Relaxed structures from a DFT study of these cases:
- an O vacancy with added H near the interface of amorphous Al2O3 on β-Ga2O3(-201)
- an O vacancy near the interface of amorphous Al2O3 on β-Ga2O3(-201)

They can include metastable forms and reference structures, such as a clean host or a free molecule. Learned potentials proposed many of the starting structures, and made any amorphous part.

A periodic cell (Al48Ga60HO162, charge +1), relaxed in r2SCAN:
271
Lattice="10.5862 0 0 0.3246 10.5813 0 0 0 25.3893" pbc="T T T"
Al 0.462 9.942 0.019
Ga 5.976 8.684 0.118
Ga 3.679 6.668 0.205
Ga 9.881 2.266 0.332
Ga 7.833 0.146 0.409
Ga 1.689 4.243 0.43
O 3.375 4.867 0.825
O 5.447 6.95 0.794
O 7.602 9.086 1.049
O 0.982 2.684 1.096
O 6.213 4.023 1.143
O 0.392 5.518 1.078
O 4.767 9.949 1.099
O 9.594 0.476 1.182
O 3.878 1.913 1.223
O 8.39 6.147 1.156
O 6.657 1.431 1.268
O 2.614 7.691 1.295
O 10.491 8.498 1.316
O 1.851 10.432 1.316
O 8.833 3.383 1.428
Ga 6.465 5.888 2.007
Ga 4.343 3.767 2.066
Ga 2.086 1.605 2.214
Ga 1.043 7.189 2.245
Ga 8.695 8.026 2.176
Ga 3.224 9.277 2.153
Ga 5.084 0.79 2.387
Ga 7.273 2.906 2.461
Ga 9.4 4.95 2.461
Ga 10.848 10.112 2.617
O 4.947 5.31 3.133
O 2.773 3.208 3.167
O 7.131 7.361 3.167
O 3.33 0.386 3.275
O 5.497 2.536 3.302
O 7.668 4.662 3.326
O 9.9 6.719 3.256
O 2.07 6.037 3.444
O 4.285 8.199 3.432
O 1.484 8.841 3.422
O 0.638 1.068 3.506
O 9.272 9.448 3.474
O 6.452 10.264 3.518
O 8.312 1.782 3.616
O 10.521 3.937 3.592
Ga 3.788 6.5 3.951
Ga 5.992 8.537 4.007
Ga 7.796 0.103 4.142
Ga 10.008 2.264 4.116
Ga 1.669 4.356 4.069
Ga 3.234 0.525 5.114
Ga 5.334 2.696 5.139
Ga 9.754 6.895 5.118
Ga 7.54 4.853 5.154
Ga 1.368 8.983 5.253
O 4.912 0.999 5.7
O 7.032 3.161 5.674
O 9.253 5.221 5.716
O 0.829 7.315 5.761
O 3.047 9.478 5.767
O 2.129 1.773 5.901
O 4.214 3.891 5.922
O 1.48 4.504 5.941
O 6.391 6.01 5.934
O 3.654 6.635 5.87
O 8.592 8.062 5.94
O 5.857 8.742 5.899
O 7.71 0.292 5.997
O 9.871 2.342 6.004
O 10.789 10.202 6.063
Ga 8.075 2.15 6.844
Ga 0.644 1.178 6.875
Ga 4.851 5.413 6.946
Ga 4.086 8.372 6.94
Ga 6.234 10.487 6.938
Ga 2.704 3.302 6.976
Ga 10.294 4.176 6.981
Ga 1.897 6.263 6.957
Ga 7.038 7.505 6.974
Ga 9.213 9.552 6.978
O 6.563 1.473 7.961
O 0.908 2.884 7.967
O 8.718 3.585 7.958
O 3.103 5.042 7.986
O 0.351 5.672 8.01
O 5.271 7.142 7.978
O 2.515 7.813 7.955
O 7.438 9.238 7.997
O 4.703 9.921 7.964
O 1.516 0.111 8.21
O 8.966 0.72 8.224
O 3.734 2.204 8.187
O 5.901 4.324 8.187
O 8.089 6.432 8.21
O 10.255 8.539 8.233
H 7.968 0.784 8.357
Ga 3.234 0.527 8.767
Ga 5.407 2.661 8.796
Ga 7.58 4.769 8.803
Ga 9.778 6.855 8.81
Ga 1.371 8.99 8.777
Ga 0.786 3.046 9.838
Ga 2.978 5.153 9.864
Ga 5.167 7.248 9.851
Ga 7.343 9.337 9.878
Ga 9.236 0.869 10.125
O 0.364 1.344 10.396
O 2.492 3.46 10.378
O 4.676 5.575 10.419
O 6.864 7.66 10.42
O 9.034 9.746 10.471
O 3.134 0.638 10.622
O 5.298 2.771 10.65
O 10.204 4.227 10.61
O 4.008 8.445 10.608
O 1.264 9.096 10.633
O 6.198 10.58 10.598
O 8.03 2.113 10.67
O 7.47 4.884 10.667
O 1.822 6.342 10.654
O 9.669 6.975 10.671
Ga 4.655 9.981 11.623
Ga 1.384 0.269 11.655
Ga 6.468 1.532 11.683
Ga 3.53 2.415 11.66
Ga 8.66 3.669 11.686
Ga 5.695 4.53 11.714
Ga 0.262 5.748 11.678
Ga 7.887 6.621 11.724
Ga 2.461 7.871 11.659
Ga 10.092 8.701 11.711
O 1.996 1.81 12.641
O 10.693 10.307 12.601
O 4.737 1.17 12.71
O 6.92 3.3 12.747
O 4.12 3.959 12.652
O 6.318 6.064 12.702
O 8.527 8.146 12.695
O 2.883 9.606 12.671
O 7.529 0.434 12.837
O 9.725 2.565 12.818
O 1.302 4.67 12.836
O 9.118 5.396 12.769
O 0.694 7.535 12.792
O 5.693 8.906 12.819
O 3.466 6.842 12.935
Ga 9.217 0.902 13.386
Ga 0.826 2.998 13.4
Ga 7.371 9.342 13.43
Ga 2.964 5.152 13.461
Ga 5.159 7.272 13.47
Al 2.796 9.727 14.449
Al 4.667 1.207 14.523
Al 6.881 3.381 14.55
Al 9.136 5.489 14.604
Al 0.567 7.636 14.617
O 4.457 10.145 14.934
O 6.297 1.754 14.994
O 1.295 0.248 15.136
O 8.546 3.866 15.069
O 0.189 5.965 15.109
O 9.083 0.981 15.204
O 0.736 2.918 15.223
O 5.66 4.532 15.21
O 2.171 8.23 15.165
O 3.523 2.308 15.35
O 2.877 5.046 15.264
O 8.009 6.673 15.313
O 5.331 7.374 15.311
O 7.264 9.488 15.263
O 9.986 8.755 15.398
Al 6.429 6.072 15.93
Al 1.854 1.713 16.012
Al 7.298 0.675 16.128
Al 4.06 3.894 16.101
Al 9.638 2.733 16.224
Al 5.56 9.052 16.171
Al 10.494 10.35 16.191
Al 1.356 5.15 16.449
Al 8.457 8.29 16.431
Al 2.343 8.306 16.977
O 5.642 0.13 17.059
O 0.11 1.375 17.127
O 7.966 2.259 17.064
O 10.472 4.174 17.187
O 8.721 10.199 17.242
O 1.497 6.779 17.34
O 6.743 8.072 17.337
O 3.951 9.049 17.258
O 2.645 4.167 17.428
O 6.929 5.24 17.395
O 2.607 1.035 17.545
O 1.041 9.459 17.453
O 5.09 3.507 17.664
O 9.306 7.185 17.701
Al 4.093 0.141 17.92
Al 6.97 3.399 18.096
Al 1.081 0.429 18.29
Al 8.208 5.934 18.366
Al 3.807 4.108 18.724
Al 0.322 7.412 18.688
Al 7.789 0.529 18.827
Al 10.213 4.096 18.921
O 8.46 4.245 18.991
Al 6.622 8.261 19.114
O 6.62 1.904 19.168
O 10.7 5.739 19.555
O 2.102 7.901 19.614
O 4.364 0.436 19.668
O 4.17 5.556 19.659
O 7.478 6.796 19.722
O 4.92 8.332 19.714
O 7.539 9.623 19.71
O 9.14 0.679 19.895
O 0.462 2.863 19.857
O 10.297 8.577 19.921
O 1.166 0.165 19.958
O 3.484 2.93 20
Al 3.603 7.169 20.113
Al 5.209 2.057 20.276
Al 1.937 3.061 20.818
Al 1.229 9.095 20.846
Al 4.408 9.704 20.796
Al 10.527 1.267 20.901
Al 9.054 9.594 20.864
O 5.811 3.713 20.964
Al 5.028 5.293 21.334
Al 0.327 5.816 21.302
Al 7.985 6.487 21.394
O 1.662 4.652 21.67
O 9.243 5.234 21.841
O 4.082 6.854 21.802
O 2.909 9.416 21.767
O 8.643 8.025 21.923
O 10.599 10.232 21.925
O 5.395 1.468 21.975
O 1.571 1.816 21.954
O 0.908 7.319 21.997
O 6.406 6.232 22.078
O 5.533 9.31 22.093
O 9.496 2.204 22.239
O 8.142 10.537 22.325
Al 6.156 0.062 22.744
Al 5.606 3.132 22.751
O 4.289 4.404 22.765
Al 5.48 7.632 22.824
Al 8.893 3.732 22.892
Al 9.261 0.641 23.207
Al 2.648 4.755 23.166
O 7.193 3.701 23.482
Al 3.101 9.402 23.552
Al 1.738 1.714 23.673
Al 0.978 7.368 23.728
Al 8.623 8.293 23.667
O 6.917 7.959 23.996
O 3.052 0.523 24.099
O 2.061 3.401 24.153
O 2.184 6.122 24.222
O 9.866 7.044 24.239
O 4.261 8.145 24.194
O 1.526 8.947 24.267
O 0.238 1.027 24.363
O 5.269 2.418 24.402
O 9.749 4.138 24.417
O 9.409 9.728 24.41
O 6.202 10.498 24.505
O 8.258 1.677 24.682
Al 4.485 0.974 25.127
Al 6.818 2.885 25.126
Al 9.581 5.661 25.289

A periodic cell (Al48Ga60HO162, charge +1), relaxed in r2SCAN:
271
Lattice="10.5862 0 0 0.3246 10.5813 0 0 0 25.3893" pbc="T T T"
Al 0.458 9.934 0.023
Ga 5.968 8.673 0.12
Ga 3.672 6.655 0.207
Ga 9.876 2.256 0.34
Ga 7.827 0.135 0.417
Ga 1.684 4.235 0.434
O 3.371 4.854 0.83
O 5.441 6.937 0.793
O 0.98 2.674 1.096
O 0.39 5.513 1.081
O 7.594 9.074 1.054
O 4.762 9.942 1.112
O 9.589 0.464 1.185
O 3.879 1.905 1.24
O 6.207 4.009 1.163
O 8.38 6.12 1.169
O 6.65 1.417 1.282
O 2.607 7.682 1.29
O 10.479 8.486 1.32
O 1.847 10.423 1.316
O 8.82 3.37 1.433
Ga 6.453 5.871 2.01
Ga 4.336 3.754 2.078
Ga 2.079 1.594 2.221
Ga 1.033 7.176 2.24
Ga 8.689 8.016 2.183
Ga 3.21 9.269 2.157
Ga 5.073 0.779 2.41
Ga 7.27 2.884 2.478
Ga 9.377 4.938 2.48
Ga 10.838 10.102 2.625
O 4.939 5.297 3.133
O 2.769 3.197 3.175
O 7.125 7.341 3.16
O 3.322 0.38 3.3
O 5.505 2.515 3.338
O 9.885 6.709 3.266
O 7.664 4.614 3.374
O 2.063 6.029 3.435
O 4.28 8.186 3.422
O 1.482 8.826 3.412
O 0.634 1.062 3.493
O 9.257 9.44 3.477
O 6.445 10.255 3.543
O 8.315 1.767 3.636
O 10.518 3.93 3.584
Ga 3.779 6.49 3.938
Ga 5.988 8.518 3.986
Ga 10.017 2.256 4.127
Ga 1.66 4.352 4.059
Ga 7.793 0.095 4.165
Ga 3.184 0.52 5.145
Ga 9.739 6.888 5.13
Ga 5.361 2.652 5.178
Ga 7.555 4.752 5.214
Ga 1.363 8.96 5.245
O 9.253 5.212 5.742
O 4.881 0.972 5.751
O 7.044 3.072 5.81
O 0.831 7.287 5.754
O 3.051 9.437 5.759
O 4.216 3.845 5.939
O 1.484 4.494 5.931
O 6.406 5.96 5.935
O 3.656 6.612 5.859
O 5.861 8.692 5.885
O 7.645 0.289 6.029
O 2.054 1.717 5.954
O 9.88 2.384 5.988
O 8.596 8.066 5.962
O 10.772 10.172 5.997
Ga 4.838 5.402 6.915
Ga 4.072 8.339 6.939
Ga 6.218 10.381 6.876
Ga 0.517 1.131 6.984
Ga 8.178 2.038 6.959
Ga 2.655 3.263 6.95
Ga 10.293 4.155 6.986
Ga 1.89 6.235 6.951
Ga 7.055 7.465 6.962
Ga 9.229 9.582 7.013
O 9.276 0.781 8.024
O 0.908 2.896 7.988
O 8.728 3.566 8.004
O 3.108 5.023 7.983
O 0.356 5.654 8.015
O 5.281 7.133 7.966
O 2.524 7.769 7.966
O 7.45 9.257 8.006
O 4.714 9.887 7.961
O 6.476 1.487 8.122
O 1.539 0.058 8.216
O 3.687 2.19 8.182
O 5.897 4.359 8.187
O 8.092 6.421 8.219
O 10.271 8.518 8.23
Ga 3.24 0.494 8.758
Ga 5.25 2.808 8.835
Ga 7.59 4.757 8.811
Ga 9.788 6.84 8.806
Ga 1.384 8.953 8.784
H 6.707 1.039 8.955
Ga 5.172 7.245 9.837
Ga 9.243 0.892 9.899
Ga 0.804 3.05 9.851
Ga 2.968 5.172 9.856
Ga 7.388 9.303 9.89
O 0.347 1.354 10.403
O 2.512 3.471 10.387
O 4.676 5.574 10.419
O 6.87 7.644 10.422
O 9.074 9.784 10.417
O 5.916 0.018 10.55
O 3.151 0.642 10.614
O 8.034 2.091 10.604
O 10.219 4.238 10.617
O 4.021 8.45 10.599
O 1.272 9.092 10.637
O 5.29 2.786 10.67
O 7.473 4.875 10.671
O 1.823 6.356 10.654
O 9.672 6.982 10.666
Ga 1.375 0.274 11.64
Ga 4.665 9.993 11.607
Ga 6.497 1.537 11.686
Ga 3.533 2.422 11.679
Ga 8.676 3.649 11.652
Ga 5.699 4.541 11.729
Ga 0.266 5.763 11.69
Ga 7.905 6.616 11.727
Ga 2.47 7.88 11.663
Ga 10.106 8.724 11.687
O 1.997 1.811 12.637
O 10.72 10.288 12.626
O 4.755 1.165 12.7
O 6.937 3.284 12.732
O 4.132 3.962 12.674
O 6.33 6.068 12.707
O 8.534 8.17 12.662
O 2.894 9.612 12.662
O 7.544 0.433 12.826
O 9.727 2.568 12.81
O 1.314 4.673 12.836
O 9.126 5.404 12.769
O 0.696 7.532 12.788
O 5.709 8.916 12.795
O 3.479 6.846 12.93
Ga 9.236 0.896 13.364
Ga 0.827 3.003 13.395
Ga 7.382 9.347 13.43
Ga 2.971 5.16 13.468
Ga 5.17 7.287 13.462
Al 2.8 9.729 14.439
Al 4.676 1.202 14.519
Al 6.896 3.375 14.543
Al 9.146 5.49 14.602
Al 0.57 7.638 14.611
O 4.464 10.14 14.923
O 6.306 1.749 14.983
O 1.305 0.25 15.136
O 8.557 3.866 15.061
O 0.198 5.966 15.107
O 9.092 0.98 15.19
O 0.744 2.919 15.218
O 5.674 4.527 15.201
O 2.174 8.232 15.158
O 3.533 2.305 15.344
O 2.888 5.052 15.27
O 8.017 6.676 15.306
O 5.342 7.377 15.301
O 7.27 9.489 15.259
O 9.99 8.754 15.397
Al 6.438 6.07 15.919
Al 1.862 1.716 16.011
Al 7.307 0.676 16.123
Al 4.07 3.892 16.098
Al 9.645 2.732 16.217
Al 5.565 9.052 16.169
Al 10.503 10.352 16.181
Al 8.464 8.291 16.433
Al 1.362 5.15 16.451
Al 2.346 8.307 16.97
O 5.644 0.132 17.052
O 0.114 1.376 17.122
O 7.969 2.262 17.052
O 10.477 4.173 17.184
O 8.724 10.201 17.239
O 1.504 6.779 17.34
O 6.748 8.075 17.335
O 3.955 9.049 17.253
O 2.648 4.157 17.425
O 6.936 5.241 17.388
O 1.046 9.461 17.448
O 2.611 1.036 17.546
O 5.095 3.508 17.66
O 9.312 7.183 17.701
Al 4.098 0.14 17.919
Al 6.974 3.396 18.09
Al 1.084 0.429 18.289
Al 8.213 5.931 18.364
Al 3.809 4.101 18.723
Al 0.328 7.408 18.692
Al 7.789 0.521 18.829
Al 10.216 4.09 18.919
O 8.462 4.24 18.986
Al 6.622 8.254 19.114
O 6.623 1.9 19.164
O 10.701 5.733 19.556
O 2.101 7.894 19.62
O 4.37 0.429 19.669
O 4.171 5.547 19.661
O 7.48 6.79 19.721
O 4.919 8.325 19.714
O 7.539 9.616 19.71
O 9.139 0.674 19.897
O 0.463 2.857 19.857
O 10.298 8.572 19.923
O 1.165 0.161 19.957
O 3.487 2.923 20
Al 3.603 7.16 20.115
Al 5.215 2.051 20.28
Al 1.939 3.052 20.819
Al 1.229 9.092 20.848
Al 4.409 9.698 20.797
Al 10.526 1.262 20.904
Al 9.054 9.587 20.868
O 5.814 3.705 20.971
Al 5.028 5.284 21.338
Al 0.326 5.806 21.304
Al 7.985 6.479 21.395
O 1.663 4.643 21.67
O 9.241 5.224 21.843
O 4.082 6.846 21.804
O 2.909 9.412 21.77
O 8.642 8.017 21.926
O 10.598 10.226 21.926
O 5.395 1.461 21.981
O 1.569 1.809 21.957
O 0.903 7.309 22.003
O 6.405 6.225 22.078
O 5.535 9.302 22.093
O 9.493 2.197 22.243
O 8.139 10.53 22.327
Al 6.154 0.053 22.75
Al 5.605 3.123 22.761
O 4.289 4.395 22.769
Al 5.479 7.625 22.826
Al 8.89 3.724 22.898
Al 9.258 0.632 23.212
Al 2.647 4.746 23.168
O 7.191 3.694 23.493
Al 3.098 9.396 23.557
Al 1.734 1.707 23.678
Al 0.972 7.357 23.734
Al 8.621 8.281 23.672
O 6.914 7.95 23.999
O 3.05 0.516 24.107
O 2.058 3.394 24.155
O 2.184 6.115 24.223
O 9.86 7.031 24.247
O 4.261 8.141 24.196
O 1.52 8.938 24.269
O 0.233 1.018 24.366
O 5.268 2.409 24.413
O 9.747 4.126 24.424
O 9.405 9.717 24.413
O 6.197 10.487 24.511
O 8.252 1.665 24.69
Al 4.484 0.964 25.141
Al 6.818 2.875 25.14
Al 9.576 5.647 25.299

A periodic cell (Al48Ga60HO162, charge -1), relaxed in r2SCAN:
271
Lattice="10.5862 0 0 0.3246 10.5813 0 0 0 25.3893" pbc="T T T"
Al 0.46 9.939 0.023
Ga 5.968 8.689 0.117
Ga 3.679 6.663 0.215
Ga 9.881 2.255 0.341
Ga 7.825 0.153 0.409
Ga 1.693 4.236 0.45
O 3.383 4.859 0.809
O 5.451 6.944 0.764
O 7.61 9.079 1.013
O 0.988 2.668 1.078
O 6.209 4.031 1.146
O 0.402 5.518 1.056
O 8.392 6.137 1.143
O 4.763 9.964 1.089
O 9.591 0.473 1.165
O 6.654 1.447 1.247
O 3.882 1.92 1.234
O 2.606 7.704 1.266
O 10.488 8.495 1.288
O 1.847 10.435 1.306
O 8.809 3.396 1.379
Ga 6.46 5.886 2.007
Ga 4.345 3.768 2.083
Ga 2.08 1.606 2.238
Ga 1.04 7.194 2.238
Ga 8.696 8.029 2.17
Ga 3.213 9.283 2.164
Ga 5.063 0.803 2.423
Ga 7.276 2.906 2.473
Ga 9.387 4.95 2.465
Ga 10.844 10.12 2.622
O 4.941 5.318 3.109
O 7.125 7.363 3.122
O 2.764 3.22 3.153
O 9.9 6.716 3.24
O 3.317 0.389 3.295
O 5.51 2.541 3.316
O 7.676 4.64 3.342
O 2.078 6.026 3.397
O 4.3 8.182 3.377
O 1.481 8.83 3.39
O 9.258 9.455 3.429
O 0.628 1.083 3.48
O 10.532 3.925 3.544
O 6.471 10.251 3.467
O 8.342 1.769 3.567
Ga 3.784 6.5 3.947
Ga 5.996 8.535 3.991
Ga 7.798 0.111 4.14
Ga 1.663 4.365 4.074
Ga 10.014 2.271 4.156
Ga 9.763 6.872 5.122
Ga 3.21 0.513 5.175
Ga 5.385 2.669 5.184
Ga 7.576 4.767 5.2
Ga 1.369 8.953 5.239
O 4.928 0.967 5.651
O 7.091 3.079 5.728
O 9.287 5.191 5.703
O 0.861 7.267 5.717
O 3.068 9.404 5.684
O 3.652 6.603 5.833
O 4.225 3.855 5.925
O 1.496 4.487 5.93
O 6.42 5.964 5.895
O 8.615 8.051 5.9
O 5.872 8.713 5.857
O 7.699 0.287 5.966
O 2.073 1.712 5.971
O 9.88 2.396 5.996
O 10.789 10.171 5.965
Ga 4.865 5.393 6.935
Ga 7.056 7.494 6.931
Ga 4.104 8.343 6.906
Ga 6.275 10.487 6.939
Ga 0.499 1.136 6.991
Ga 8.108 2.033 7.019
Ga 2.686 3.266 6.978
Ga 10.289 4.149 7.002
Ga 1.902 6.238 6.962
Ga 9.232 9.584 6.98
O 4.629 9.992 7.787
O 5.271 7.074 7.897
O 2.535 7.792 7.939
O 7.524 9.239 7.913
O 9.32 0.783 7.999
O 6.543 1.443 7.992
O 0.924 2.905 7.994
O 8.725 3.586 8.007
O 3.107 5.029 7.98
O 0.343 5.673 7.998
O 1.529 0.066 8.214
O 3.73 2.215 8.205
O 5.907 4.309 8.189
O 8.089 6.426 8.196
O 10.29 8.516 8.2
Ga 3.226 0.531 8.745
Ga 5.415 2.646 8.798
Ga 7.57 4.777 8.819
Ga 9.771 6.862 8.807
Ga 1.392 8.957 8.781
H 5.672 8.918 9.268
Ga 5.259 7.404 9.824
Ga 7.205 9.289 9.831
Ga 9.171 0.854 9.865
Ga 0.81 3.033 9.859
Ga 3.047 5.185 9.86
O 0.291 1.348 10.399
O 2.512 3.494 10.396
O 4.731 5.674 10.408
O 8.956 9.764 10.396
O 7 7.555 10.547
O 3.119 0.65 10.607
O 8.052 2.091 10.638
O 10.236 4.226 10.637
O 1.236 9.101 10.632
O 5.881 0.053 10.705
O 5.296 2.804 10.654
O 7.489 4.843 10.686
O 1.856 6.333 10.669
O 9.725 6.98 10.672
O 3.953 8.424 10.716
Ga 1.349 0.283 11.62
Ga 8.681 3.626 11.636
Ga 10.059 8.74 11.636
Ga 4.638 9.992 11.623
Ga 6.49 1.553 11.68
Ga 3.54 2.429 11.658
Ga 5.707 4.566 11.677
Ga 0.294 5.756 11.665
Ga 2.437 7.873 11.698
Ga 7.935 6.599 11.811
O 1.975 1.831 12.619
O 4.134 3.989 12.649
O 10.692 10.291 12.615
O 4.703 1.206 12.739
O 6.93 3.281 12.739
O 2.858 9.655 12.688
O 9.142 5.402 12.794
O 6.346 6.02 12.794
O 0.711 7.545 12.785
O 8.59 8.163 12.755
O 7.521 0.464 12.888
O 9.711 2.591 12.856
O 1.302 4.693 12.874
O 5.689 8.918 12.851
O 3.458 6.86 12.999
Ga 9.226 0.904 13.357
Ga 0.823 3.013 13.393
Ga 7.383 9.352 13.405
Ga 2.977 5.159 13.466
Ga 5.171 7.269 13.458
Al 2.792 9.748 14.446
Al 4.663 1.219 14.526
Al 6.879 3.381 14.525
Al 9.148 5.489 14.612
Al 0.563 7.653 14.587
O 6.29 1.767 15.022
O 4.45 10.161 14.963
O 8.534 3.873 15.096
O 0.194 5.986 15.128
O 1.292 0.256 15.161
O 9.093 0.997 15.202
O 0.737 2.925 15.227
O 5.658 4.518 15.224
O 2.162 8.249 15.166
O 2.88 5.047 15.28
O 8.021 6.672 15.333
O 5.34 7.375 15.32
O 7.269 9.492 15.261
O 3.52 2.314 15.37
O 9.995 8.762 15.409
Al 6.43 6.062 15.909
Al 1.853 1.727 16.02
Al 7.31 0.668 16.108
Al 4.062 3.899 16.106
Al 9.64 2.729 16.215
Al 5.57 9.053 16.162
Al 10.502 10.36 16.181
Al 1.36 5.163 16.446
Al 8.462 8.298 16.419
Al 2.345 8.314 16.962
O 5.655 0.128 17.077
O 0.114 1.383 17.139
O 7.979 2.243 17.099
O 10.475 4.183 17.188
O 8.733 10.203 17.236
O 6.756 8.088 17.344
O 3.952 9.048 17.269
O 2.64 4.173 17.445
O 6.918 5.251 17.398
O 1.514 6.787 17.355
O 1.042 9.457 17.466
O 2.61 1.039 17.554
O 5.088 3.513 17.679
O 9.313 7.197 17.707
Al 4.098 0.142 17.916
Al 6.97 3.409 18.095
Al 1.084 0.429 18.29
Al 8.199 5.955 18.356
Al 3.805 4.119 18.73
Al 0.328 7.433 18.684
Al 7.798 0.562 18.8
Al 10.214 4.116 18.918
O 8.461 4.269 18.989
Al 6.63 8.289 19.109
O 6.621 1.925 19.182
O 10.711 5.755 19.557
O 2.105 7.915 19.634
O 4.364 0.45 19.669
O 4.173 5.567 19.664
O 7.479 6.819 19.72
O 4.926 8.348 19.715
O 7.546 9.652 19.701
O 9.146 0.7 19.882
O 0.46 2.886 19.865
O 10.299 8.593 19.922
O 1.169 0.181 19.962
O 3.484 2.946 20.013
Al 3.611 7.183 20.112
Al 5.209 2.071 20.282
Al 1.935 3.077 20.826
Al 4.41 9.72 20.796
Al 10.525 1.284 20.898
Al 1.229 9.11 20.852
Al 9.053 9.62 20.856
O 5.812 3.727 20.976
Al 5.03 5.305 21.341
Al 0.328 5.831 21.303
Al 7.987 6.506 21.389
O 1.664 4.668 21.676
O 9.24 5.248 21.832
O 4.089 6.869 21.8
O 2.914 9.436 21.772
O 8.642 8.043 21.921
O 10.598 10.249 21.917
O 5.389 1.482 21.979
O 1.572 1.831 21.96
O 0.903 7.335 22.001
O 6.409 6.245 22.074
O 5.546 9.324 22.081
O 9.494 2.218 22.229
O 8.142 10.565 22.309
Al 6.16 0.077 22.742
Al 5.607 3.142 22.766
O 4.291 4.419 22.772
Al 5.484 7.65 22.823
Al 8.891 3.743 22.889
Al 9.259 0.653 23.21
Al 2.649 4.765 23.176
O 7.196 3.709 23.489
Al 3.105 9.419 23.56
Al 1.74 1.724 23.682
Al 0.98 7.378 23.734
Al 8.626 8.293 23.672
O 6.917 7.967 23.986
O 3.059 0.539 24.103
O 2.063 3.411 24.154
O 2.198 6.144 24.21
O 9.867 7.042 24.232
O 4.27 8.169 24.183
O 1.526 8.96 24.256
O 0.238 1.031 24.353
O 5.276 2.423 24.409
O 9.763 4.151 24.391
O 9.415 9.731 24.391
O 6.204 10.504 24.496
O 8.263 1.672 24.664
Al 4.496 0.975 25.15
Al 6.827 2.886 25.149
Al 9.587 5.655 25.286
